Relaxed crystal structures

BaMgPd (Pnma), relaxed in PBE:
{"group": "Pnma", "cell": {"a": 7.955, "b": 4.581, "c": 9.204}, "sites": [["Ba", "4c", 0.0319, 0.25, 0.1802], ["Mg", "4c", 0.13, 0.25, 0.5542], ["Pd", "4c", 0.2856, 0.25, 0.8893]]}

YbMgAg (Pnma), relaxed in PBE:
{"group": "Pnma", "cell": {"a": 7.427, "b": 4.492, "c": 8.803}, "sites": [["Yb", "4c", 0.0343, 0.25, 0.176], ["Mg", "4c", 0.141, 0.25, 0.5587], ["Ag", "4c", 0.2627, 0.25, 0.871]]}

CaMgZn (Pnma), relaxed in PBE:
{"group": "Pnma", "cell": {"a": 7.578, "b": 4.456, "c": 8.851}, "sites": [["Ca", "4c", 0.0289, 0.25, 0.1763], ["Mg", "4c", 0.1431, 0.25, 0.5566], ["Zn", "4c", 0.2698, 0.25, 0.8697]]}

Mg2Ag (Pnma), relaxed in PBE:
{"group": "Pnma", "cell": {"a": 5.944, "b": 4.632, "c": 8.693}, "sites": [["Mg", "4c", 0.0461, 0.25, 0.2131], ["Mg", "4c", 0.1806, 0.25, 0.561], ["Ag", "4c", 0.2074, 0.25, 0.8845]]}

CaMgIn (Pnma), relaxed in PBE:
{"group": "Pnma", "cell": {"a": 7.69, "b": 4.91, "c": 8.853}, "sites": [["Ca", "4c", 0.0117, 0.25, 0.1967], ["Mg", "4c", 0.1684, 0.25, 0.5657], ["In", "4c", 0.2738, 0.25, 0.89]]}

SrMgAu (Pnma), relaxed in PBE:
{"group": "Pnma", "cell": {"a": 7.806, "b": 4.544, "c": 9.078}, "sites": [["Sr", "4c", 0.0341, 0.25, 0.1772], ["Mg", "4c", 0.1361, 0.25, 0.5596], ["Au", "4c", 0.2739, 0.25, 0.8775]]}

SrMgCu (Pnma), relaxed in PBE:
{"group": "Pnma", "cell": {"a": 7.697, "b": 4.509, "c": 8.997}, "sites": [["Sr", "4c", 0.0341, 0.25, 0.1776], ["Mg", "4c", 0.1352, 0.25, 0.5565], ["Cu", "4c", 0.2776, 0.25, 0.8784]]}

EuMgZn (Pnma), relaxed in PBE:
{"group": "Pnma", "cell": {"a": 7.579, "b": 4.642, "c": 8.753}, "sites": [["Eu", "4c", 0.0327, 0.25, 0.1739], ["Mg", "4c", 0.1396, 0.25, 0.5556], ["Zn", "4c", 0.2707, 0.25, 0.8699]]}
